Relaxed point defects in Al2Si4O11 (P-1)

Each is one defect in a periodic cell, named by the atoms that it adds and removes. Nearby atoms may have rearranged, and its site needn't be the most stable one. Unless it was free, the lattice is the bulk crystal's, which may come from another functional.

Cr in place of one Si atom (Al18CrO99Si35, charge +1, atomic moments summing to 0.9 μB), relaxed in r2SCAN+rVV10:
153
Lattice="1.9258 -9.2751 9.2187 3.6831 -8.9375 -9.172 13.0612 -4.5462 0.0517" pbc="T T T"
O 3.694 -8.975 -9.072
O 14.261 -13.171 -7.973
O 7.275 -11.174 -7.995
O 12.417 -11.184 -7.989
Si 9.367 -12.944 -6.395
Si 14.499 -12.923 -6.374
Si 6.883 -11.388 -6.434
Si 12.047 -11.313 -6.402
Cr 6.697 -8.315 -6.262
O 5.385 -11.874 -6.195
O 10.565 -11.896 -6.166
O 15.71 -11.873 -6.152
O 7.985 -12.353 -5.77
O 14.85 -14.369 -5.738
O 13.146 -12.302 -5.742
O 7.018 -9.896 -5.708
O 12.141 -9.83 -5.75
O 5.2 -7.724 -5.677
O 4.813 -12.755 -3.352
O 3.742 -10.309 -3.369
O 8.924 -10.306 -3.363
O 7.292 -8.196 -3.397
O 6.233 -5.758 -3.376
O 12.668 -17.303 -3.316
O 6.444 -14.869 -3.337
O 11.619 -14.856 -3.338
O 9.968 -12.755 -3.346
O 15.153 -12.75 -3.321
O 14.101 -10.301 -3.335
O 12.455 -8.195 -3.334
O 6.329 -10.64 -2.956
O 3.64 -6.115 -2.991
O 8.83 -6.101 -2.954
O 9.033 -15.214 -2.902
O 14.217 -15.208 -2.914
O 11.514 -10.658 -2.92
Si 7.566 -15.825 -2.674
Si 12.746 -15.813 -2.683
Si 5.099 -14.216 -2.713
Si 10.276 -14.21 -2.702
Si 15.459 -14.209 -2.682
Si 4.865 -11.268 -2.707
Si 10.044 -11.27 -2.696
Si 15.228 -11.261 -2.683
Si 7.584 -9.659 -2.725
Si 12.756 -9.659 -2.698
Si 7.362 -6.713 -2.714
Si 12.529 -6.714 -2.68
Si 4.881 -5.125 -2.743
O 13.206 -18.523 -1.074
O 7.185 -15.961 -1.083
O 12.389 -15.934 -1.089
O 5.358 -13.97 -1.112
O 15.731 -13.951 -1.088
O 10.552 -13.946 -1.107
O 4.506 -11.401 -1.119
O 9.664 -11.401 -1.111
O 14.895 -11.368 -1.086
O 7.848 -9.398 -1.135
O 13.029 -9.399 -1.104
O 6.994 -6.857 -1.132
O 12.157 -6.838 -1.093
O 5.139 -4.886 -1.141
O 10.34 -4.845 -1.12
Al 9.389 -19.096 0.047
Al 11.852 -14.463 0.041
O 13.284 -13.607 0.046
Al 4.34 -12.799 0.032
Al 9.527 -12.795 0.049
Al 3.951 -9.952 0.028
Al 9.126 -9.956 0.041
O 5.396 -9.106 0.023
O 10.572 -9.114 0.042
Al 6.833 -8.251 0.03
Al 12.002 -8.244 0.049
Al 6.438 -5.417 0.023
O 2.681 -4.496 0.022
O 7.867 -4.546 0.002
Al 4.159 -3.715 -0.001
Al 9.304 -3.686 0.025
Al 14.518 -19.058 0.082
O 15.959 -18.2 0.091
O 10.749 -18.12 0.131
Al 7.023 -17.346 0.06
Al 12.24 -17.323 0.066
Al 6.646 -14.498 0.055
O 8.107 -13.686 0.073
Al 14.734 -12.769 0.062
Al 14.317 -9.929 0.058
Al 11.604 -5.405 0.065
O 13.507 -17.886 1.239
O 6.493 -15.913 1.224
O 11.732 -15.854 1.216
O 5.637 -13.334 1.202
O 10.833 -13.312 1.211
O 8.961 -11.356 1.193
O 3.79 -11.349 1.182
O 14.19 -11.322 1.214
O 2.945 -8.781 1.181
O 8.123 -8.787 1.193
O 13.287 -8.778 1.218
O 6.277 -6.809 1.176
O 11.434 -6.806 1.205
O 5.424 -4.246 1.177
O 8.346 -17.89 1.292
Si 13.791 -17.644 2.834
Si 6.034 -16.001 2.784
Si 11.432 -15.932 2.804
Si 5.896 -13.065 2.797
Si 11.109 -13.02 2.797
Si 3.428 -11.471 2.77
Si 8.614 -11.476 2.785
Si 13.818 -11.44 2.8
Si 3.198 -8.53 2.779
Si 8.382 -8.535 2.792
Si 13.54 -8.52 2.813
Si 5.915 -6.942 2.766
Si 11.078 -6.922 2.795
O 9.873 -16.459 3.023
O 7.143 -12.081 3.038
O 12.323 -11.994 3.022
O 4.441 -7.533 3.01
O 9.605 -7.518 3.033
O 15.023 -16.639 3.061
O 6.184 -14.534 3.437
O 4.551 -12.432 3.431
O 9.741 -12.441 3.438
O 3.494 -9.989 3.421
O 8.701 -9.991 3.427
O 7.027 -7.914 3.423
O 6.009 -5.456 3.412
O 12.442 -16.985 3.472
O 11.488 -14.464 3.455
O 14.911 -12.431 3.462
O 13.911 -9.958 3.453
O 12.196 -7.891 3.454
O 13.345 -15.017 5.871
O 6.51 -12.93 5.859
O 11.687 -12.912 5.87
O 5.457 -10.48 5.884
O 10.644 -10.455 5.866
O 3.818 -8.381 5.874
O 8.059 -10.83 6.241
O 2.872 -10.835 6.288
O 13.233 -10.819 6.281
Si 11.999 -14.372 6.501
Si 6.6 -11.445 6.494
Si 11.763 -11.427 6.517
Si 4.111 -9.838 6.51
Si 9.292 -9.823 6.487
O 6.283 -11.56 8.103
O 11.394 -11.557 8.104
O 4.382 -9.584 8.125
